Relaxed structures: Cmcm CaTi2O4(001) on P4/nmm Ba2OTe(001)

5 cells of CaTi2O4(001) on 3 of Ba2OTe(001), with [1-10] along [100]; the film is strained by +3.9% and −1.4% in the plane and −0.5% along its normal. The learned potential PET-MAD placed the film on the substrate, for up to three pairs of terminations. DFT then relaxed up to 6 Å on each side of the interface, with the rest of the substrate held and the rest of the film rigid, and the same atoms of each slab alone.

The interface (24 Ba, 15 Ca, 72 O, 12 Te and 30 Ti atoms), relaxed in r2SCAN+rVV10:
153
Lattice="5.0417 0 0 0 15.1252 0 0 0 46.08" pbc="T T F"
Ba 0.003 2.524 6.941
Ba 0.003 7.565 6.941
Ba 0.003 12.607 6.941
Te 2.523 0.003 7.262
Te 2.523 5.045 7.262
Te 2.523 10.087 7.262
O 0.005 2.526 9.321
O 0.005 7.567 9.321
O 0.005 12.609 9.321
Ba 5.036 0 10.227
Ba 2.514 2.521 10.222
Ba 5.036 5.042 10.227
Ba 2.514 7.563 10.222
Ba 5.036 10.083 10.227
Ba 2.514 12.605 10.222
O 2.521 0 11.103
O 2.521 5.042 11.103
O 2.521 10.084 11.103
Te 0 2.521 13.188
Te 0 7.563 13.188
Te 0 12.604 13.188
Ba 2.521 0 13.542
Ba 2.521 5.042 13.542
Ba 2.521 10.084 13.542
Ba 0 2.521 16.856
Ba 0 7.563 16.856
Ba 0 12.604 16.856
Te 2.521 0 17.21
Te 2.521 5.042 17.21
Te 2.521 10.084 17.21
O 0 2.521 19.295
O 0 7.563 19.295
O 0 12.604 19.295
Ba 0.056 0.018 20.114
Ba 2.519 12.645 20.128
Ba 2.513 2.569 20.206
Ba 2.502 7.524 20.189
Ba 5.039 10.078 20.151
Ba 4.957 5.051 20.264
O 2.599 0.061 20.944
O 2.528 10.116 21.06
O 2.347 5.045 21.162
Te 4.737 7.571 23.067
Te 0.324 12.703 23.179
Te 4.886 2.575 23.387
Ba 2.563 10.156 23.4
Ba 2.852 15.028 23.383
Ba 2.212 5.103 23.675
O 2.324 0.375 25.852
O 1.556 3.439 25.909
O 0.55 6.269 25.871
O 4.405 9.527 25.893
O 3.308 12.412 25.907
Ti 0.783 1.567 26.301
Ti 3.954 7.558 26.261
Ti 4.92 4.452 26.437
Ti 1.653 13.545 26.401
Ti 2.806 10.61 26.555
O 3.27 5.606 26.962
O 2.21 8.663 27.006
O 0.08 14.773 26.976
O 4.224 2.609 27.073
O 1.1 11.709 27.116
Ti 1.623 6.771 27.407
Ti 3.481 0.73 27.452
Ti 2.596 3.723 27.508
Ti 0.518 9.784 27.479
Ti 4.474 12.879 27.479
O 4.796 7.822 27.922
O 1.711 1.808 27.971
O 0.786 4.79 28.026
O 2.661 13.945 27.977
O 3.726 10.899 28.097
O 4.044 0.902 29.378
Ca 0.163 2.942 29.396
O 3.099 3.935 29.41
Ca 4.236 5.993 29.352
O 2.086 6.937 29.371
Ca 3.183 8.99 29.387
O 1.045 9.959 29.395
Ca 2.123 12.052 29.407
O 0.001 13.039 29.396
Ca 1.142 15.075 29.374
O 1.696 1.8 30.792
O 0.687 4.825 30.792
O 4.721 7.851 30.792
O 3.712 10.876 30.792
O 2.704 13.901 30.792
Ti 3.5 0.716 31.235
Ti 2.492 3.741 31.235
Ti 1.483 6.766 31.235
Ti 0.475 9.791 31.235
Ti 4.508 12.816 31.235
O 4.126 2.594 31.854
O 3.118 5.619 31.854
O 2.109 8.644 31.854
O 1.101 11.669 31.854
O 0.092 14.694 31.854
Ti 0.711 1.446 32.478
Ti 4.745 4.471 32.478
Ti 3.736 7.496 32.478
Ti 2.728 10.521 32.478
Ti 1.72 13.547 32.478
O 2.521 0.365 32.92
O 1.512 3.39 32.92
O 0.504 6.416 32.92
O 4.537 9.441 32.92
O 3.529 12.466 32.92
O 0.147 1.266 34.351
Ca 3.041 2.224 34.35
O 4.18 4.291 34.351
Ca 2.033 5.249 34.35
O 3.172 7.316 34.351
Ca 1.024 8.274 34.35
O 2.163 10.341 34.351
Ca 0.016 11.299 34.35
O 1.155 13.366 34.351
Ca 4.05 14.324 34.35
O 2.51 0.37 35.768
O 1.502 3.395 35.768
O 0.493 6.42 35.768
O 4.527 9.445 35.768
O 3.518 12.47 35.768
Ti 0.723 1.453 36.186
Ti 4.756 4.478 36.186
Ti 3.748 7.503 36.186
Ti 2.74 10.528 36.186
Ti 1.731 13.553 36.186
O 4.132 2.592 36.812
O 3.124 5.617 36.812
O 2.115 8.642 36.812
O 1.107 11.667 36.812
O 0.099 14.692 36.812
Ti 3.52 0.707 37.476
Ti 2.512 3.732 37.476
Ti 1.503 6.757 37.476
Ti 0.495 9.782 37.476
Ti 4.528 12.807 37.476
O 1.702 1.783 37.934
O 0.694 4.808 37.934
O 4.727 7.833 37.934
O 3.719 10.858 37.934
O 2.71 13.883 37.934
Ca 0.06 2.916 39.14
Ca 4.093 5.941 39.14
Ca 3.085 8.966 39.14
Ca 2.076 11.991 39.14
Ca 1.068 15.016 39.14
O 4.169 0.924 39.196
O 3.16 3.95 39.196
O 2.152 6.974 39.196
O 1.144 10 39.196
O 0.136 13.025 39.196

The strained slab of Cmcm CaTi2O4(001) alone (15 Ca, 60 O and 30 Ti atoms), relaxed in r2SCAN+rVV10:
105
Lattice="5.0417 0 0 0 15.1252 0 0 0 26.88" pbc="T T F"
O 2.373 0.36 6.78
O 1.365 3.385 6.78
O 0.357 6.41 6.779
O 4.39 9.434 6.78
O 3.381 12.46 6.78
Ti 0.801 1.516 7.332
Ti 4.834 4.542 7.332
Ti 3.827 7.567 7.332
Ti 2.817 10.591 7.332
Ti 1.81 13.617 7.332
O 4.153 2.634 7.903
O 3.145 5.659 7.903
O 2.136 8.684 7.903
O 1.128 11.709 7.903
O 0.12 14.734 7.903
Ti 3.52 0.743 8.362
Ti 2.512 3.768 8.362
Ti 1.504 6.793 8.362
Ti 0.496 9.818 8.362
Ti 4.529 12.843 8.362
O 1.693 1.814 8.922
O 0.684 4.84 8.922
O 4.718 7.864 8.922
O 3.709 10.889 8.922
O 2.701 13.915 8.922
O 4.034 0.914 10.284
Ca 0.111 2.968 10.3
O 3.026 3.939 10.284
Ca 4.144 5.993 10.3
O 2.018 6.964 10.284
Ca 3.136 9.018 10.3
O 1.009 9.989 10.284
Ca 2.128 12.043 10.3
O 0.001 13.014 10.284
Ca 1.119 15.068 10.3
O 1.657 1.809 11.695
O 0.649 4.834 11.695
O 4.682 7.859 11.695
O 3.674 10.884 11.695
O 2.666 13.91 11.695
Ti 3.462 0.725 12.138
Ti 2.453 3.75 12.138
Ti 1.445 6.775 12.138
Ti 0.436 9.8 12.138
Ti 4.47 12.825 12.138
O 4.087 2.603 12.757
O 3.079 5.628 12.757
O 2.071 8.653 12.757
O 1.062 11.678 12.757
O 0.054 14.703 12.757
Ti 0.673 1.455 13.382
Ti 4.706 4.48 13.382
Ti 3.698 7.505 13.382
Ti 2.69 10.53 13.382
Ti 1.681 13.555 13.382
O 2.482 0.374 13.823
O 1.474 3.399 13.823
O 0.465 6.424 13.823
O 4.499 9.45 13.823
O 3.49 12.475 13.823
O 0.108 1.274 15.254
Ca 3.003 2.233 15.254
O 4.142 4.3 15.254
Ca 1.994 5.258 15.254
O 3.133 7.325 15.254
Ca 0.986 8.283 15.254
O 2.125 10.35 15.254
Ca 5.019 11.308 15.254
O 1.117 13.375 15.254
Ca 4.011 14.333 15.254
O 2.471 0.379 16.671
O 1.463 3.404 16.671
O 0.455 6.429 16.671
O 4.488 9.454 16.671
O 3.48 12.479 16.671
Ti 0.684 1.462 17.089
Ti 4.718 4.487 17.089
Ti 3.71 7.512 17.089
Ti 2.701 10.537 17.089
Ti 1.693 13.562 17.089
O 4.093 2.601 17.716
O 3.085 5.626 17.716
O 2.077 8.651 17.716
O 1.069 11.676 17.716
O 0.06 14.701 17.716
Ti 3.481 0.716 18.379
Ti 2.473 3.741 18.379
Ti 1.465 6.766 18.379
Ti 0.456 9.791 18.379
Ti 4.49 12.816 18.379
O 1.664 1.792 18.837
O 0.655 4.817 18.837
O 4.689 7.842 18.837
O 3.68 10.867 18.837
O 2.672 13.892 18.837
Ca 0.021 2.925 20.043
Ca 4.055 5.95 20.043
Ca 3.046 8.975 20.043
Ca 2.038 12 20.043
Ca 1.03 15.025 20.043
O 4.13 0.933 20.099
O 3.122 3.958 20.099
O 2.114 6.983 20.099
O 1.105 10.009 20.099
O 0.097 13.034 20.099

The interface (24 Ba, 15 Ca, 72 O, 12 Te and 30 Ti atoms), relaxed in r2SCAN+rVV10:
153
Lattice="5.0417 0 0 0 15.1252 0 0 0 46.08" pbc="T T F"
Ba 0.003 2.524 6.646
Ba 0.003 7.565 6.646
Ba 0.003 12.607 6.646
Te 2.523 0.003 6.968
Te 2.523 5.045 6.968
Te 2.523 10.087 6.968
O 0.005 2.526 9.027
O 0.005 7.567 9.027
O 0.005 12.609 9.027
Ba 5.036 0 9.932
Ba 2.514 2.521 9.928
Ba 5.036 5.042 9.932
Ba 2.514 7.563 9.928
Ba 5.036 10.083 9.932
Ba 2.514 12.605 9.928
O 2.521 0 10.809
O 2.521 5.042 10.809
O 2.521 10.084 10.809
Te 0 2.521 12.894
Te 0 7.563 12.894
Te 0 12.604 12.894
Ba 2.521 0 13.248
Ba 2.521 5.042 13.248
Ba 2.521 10.084 13.248
Ba 0 2.521 16.562
Ba 0 7.563 16.562
Ba 0 12.604 16.562
Te 2.521 0 16.916
Te 2.521 5.042 16.916
Te 2.521 10.084 16.916
O 0 2.521 19.001
O 0 7.563 19.001
O 0 12.604 19.001
Ba 0.008 0.013 19.796
Ba 2.526 2.603 19.866
Ba 2.509 7.538 19.892
Ba 4.951 10.072 19.853
Ba 2.511 12.559 19.863
Ba 0.033 5.052 19.971
O 2.537 0.018 20.731
O 2.365 10.038 20.734
O 2.601 5.075 20.877
Te 0.181 2.566 22.784
Te 4.734 12.521 22.912
Ba 2.585 0.06 23.028
Te 4.982 7.547 23.04
Ba 2.171 10.075 23.175
Ba 2.693 5.035 23.375
Ca 0.76 2.867 26.022
O 3.899 4.037 25.992
O 2.96 6.907 26.037
O 2.111 10.027 25.999
O 4.953 0.841 26.099
Ca 5.02 6.005 26.071
Ca 4.046 8.91 26.07
Ca 3.171 12.062 26.055
O 1.129 12.994 26.15
Ca 1.928 15.023 26.329
O 2.522 1.856 27.333
O 1.51 4.793 27.295
O 0.591 7.836 27.328
O 4.659 10.821 27.33
O 3.637 13.859 27.398
Ti 3.311 3.773 27.744
Ti 2.395 6.75 27.783
Ti 1.439 9.789 27.755
Ti 0.446 12.774 27.835
Ti 4.404 0.723 27.86
O 4.92 2.63 28.473
O 3.961 5.612 28.494
O 2.989 8.611 28.471
O 2.003 11.617 28.535
O 0.979 14.689 28.503
Ti 1.556 1.502 29.068
Ti 0.553 4.489 29.054
Ti 4.629 7.5 29.064
Ti 3.643 10.494 29.062
Ti 2.626 13.521 29.089
O 3.349 0.378 29.498
O 2.324 3.439 29.474
O 1.349 6.403 29.474
O 0.383 9.418 29.466
O 4.407 12.426 29.504
O 1.012 1.259 30.917
Ca 3.906 2.217 30.917
O 0.003 4.284 30.917
Ca 2.898 5.242 30.917
O 4.037 7.309 30.917
Ca 1.889 8.267 30.917
O 3.028 10.334 30.917
Ca 0.881 11.292 30.917
O 2.02 13.359 30.917
Ca 4.915 14.317 30.917
O 3.387 0.359 32.349
O 2.378 3.384 32.349
O 1.37 6.409 32.349
O 0.362 9.434 32.349
O 4.395 12.459 32.349
Ti 1.581 1.436 32.79
Ti 0.573 4.461 32.79
Ti 4.606 7.486 32.79
Ti 3.598 10.511 32.79
Ti 2.589 13.536 32.79
O 4.99 2.586 33.412
O 3.981 5.611 33.412
O 2.973 8.636 33.412
O 1.965 11.661 33.412
O 0.956 14.686 33.412
Ti 4.367 0.71 34.034
Ti 3.359 3.735 34.034
Ti 2.351 6.76 34.034
Ti 1.342 9.785 34.034
Ti 0.334 12.81 34.034
O 2.562 1.794 34.475
O 1.554 4.819 34.475
O 0.545 7.844 34.475
O 4.579 10.869 34.475
O 3.57 13.894 34.475
O 4.934 0.898 35.891
Ca 1.009 2.951 35.87
O 3.926 3.922 35.891
Ca 0 5.976 35.87
O 2.918 6.947 35.891
Ca 4.034 9.001 35.87
O 1.909 9.973 35.891
Ca 3.026 12.026 35.87
O 0.901 12.998 35.891
Ca 2.017 15.051 35.87
O 2.603 1.801 37.239
O 1.595 4.826 37.239
O 0.587 7.851 37.239
O 4.62 10.876 37.239
O 3.612 13.901 37.239
Ti 4.413 0.725 37.804
Ti 3.405 3.75 37.804
Ti 2.396 6.775 37.804
Ti 1.388 9.8 37.804
Ti 0.38 12.825 37.804
O 0.024 2.623 38.298
O 4.058 5.648 38.298
O 3.049 8.673 38.298
O 2.041 11.698 38.298
O 1.033 14.723 38.298
Ti 1.727 1.509 38.828
Ti 0.718 4.534 38.828
Ti 4.752 7.559 38.828
Ti 3.743 10.584 38.828
Ti 2.735 13.609 38.828
O 3.291 0.348 39.39
O 2.282 3.373 39.39
O 1.274 6.398 39.39
O 0.266 9.424 39.39
O 4.299 12.449 39.39

The strained slab of Cmcm CaTi2O4(001) alone (15 Ca, 60 O and 30 Ti atoms), relaxed in r2SCAN+rVV10:
105
Lattice="5.0417 0 0 0 15.1252 0 0 0 26.88" pbc="T T F"
O 0.006 0.939 6.788
Ca 0.952 2.935 6.817
O 4.039 3.963 6.787
Ca 4.985 5.959 6.817
O 3.031 6.989 6.787
Ca 3.978 8.985 6.817
O 2.023 10.013 6.788
Ca 2.968 12.01 6.817
O 1.014 13.039 6.788
Ca 1.96 15.035 6.817
O 2.577 1.796 8.046
O 1.569 4.821 8.046
O 0.561 7.845 8.046
O 4.594 10.871 8.046
O 3.585 13.896 8.046
Ti 4.406 0.725 8.504
Ti 3.397 3.749 8.504
Ti 2.389 6.774 8.504
Ti 1.381 9.799 8.505
Ti 0.372 12.825 8.505
O 5.002 2.604 9.178
O 3.994 5.628 9.178
O 2.986 8.654 9.178
O 1.977 11.679 9.178
O 0.968 14.704 9.178
Ti 1.587 1.466 9.781
Ti 0.579 4.491 9.781
Ti 4.612 7.515 9.781
Ti 3.603 10.541 9.781
Ti 2.595 13.566 9.781
O 3.372 0.38 10.197
O 2.364 3.405 10.197
O 1.356 6.43 10.197
O 0.347 9.455 10.197
O 4.38 12.48 10.197
O 1.015 1.277 11.627
Ca 3.909 2.236 11.626
O 0.006 4.302 11.627
Ca 2.901 5.261 11.626
O 4.04 7.327 11.627
Ca 1.892 8.286 11.626
O 3.031 10.352 11.627
Ca 0.884 11.311 11.626
O 2.023 13.378 11.627
Ca 4.917 14.336 11.626
O 3.389 0.377 13.059
O 2.381 3.402 13.059
O 1.373 6.427 13.059
O 0.364 9.453 13.059
O 4.398 12.478 13.059
Ti 1.584 1.454 13.5
Ti 0.576 4.48 13.5
Ti 4.609 7.505 13.5
Ti 3.601 10.53 13.5
Ti 2.592 13.555 13.5
O 4.993 2.604 14.122
O 3.984 5.629 14.122
O 2.976 8.655 14.122
O 1.968 11.68 14.122
O 0.959 14.705 14.122
Ti 4.37 0.728 14.744
Ti 3.362 3.753 14.744
Ti 2.353 6.778 14.744
Ti 1.345 9.803 14.744
Ti 0.337 12.828 14.744
O 2.565 1.812 15.185
O 1.557 4.837 15.185
O 0.548 7.862 15.185
O 4.582 10.887 15.185
O 3.573 13.912 15.185
O 4.937 0.916 16.601
Ca 1.012 2.969 16.579
O 3.929 3.941 16.601
Ca 0.003 5.995 16.579
O 2.921 6.966 16.601
Ca 4.037 9.02 16.579
O 1.912 9.991 16.601
Ca 3.028 12.045 16.579
O 0.904 13.016 16.601
Ca 2.02 15.07 16.579
O 2.606 1.819 17.949
O 1.598 4.844 17.949
O 0.59 7.869 17.949
O 4.623 10.894 17.949
O 3.615 13.919 17.949
Ti 4.416 0.743 18.514
Ti 3.408 3.768 18.514
Ti 2.399 6.793 18.514
Ti 1.391 9.818 18.514
Ti 0.383 12.843 18.514
O 0.027 2.641 19.008
O 4.061 5.666 19.008
O 3.052 8.691 19.008
O 2.044 11.716 19.008
O 1.036 14.742 19.008
Ti 1.73 1.527 19.538
Ti 0.721 4.552 19.538
Ti 4.755 7.577 19.538
Ti 3.746 10.602 19.538
Ti 2.738 13.627 19.538
O 3.293 0.367 20.099
O 2.285 3.392 20.099
O 1.277 6.417 20.099
O 0.268 9.442 20.099
O 4.302 12.467 20.099
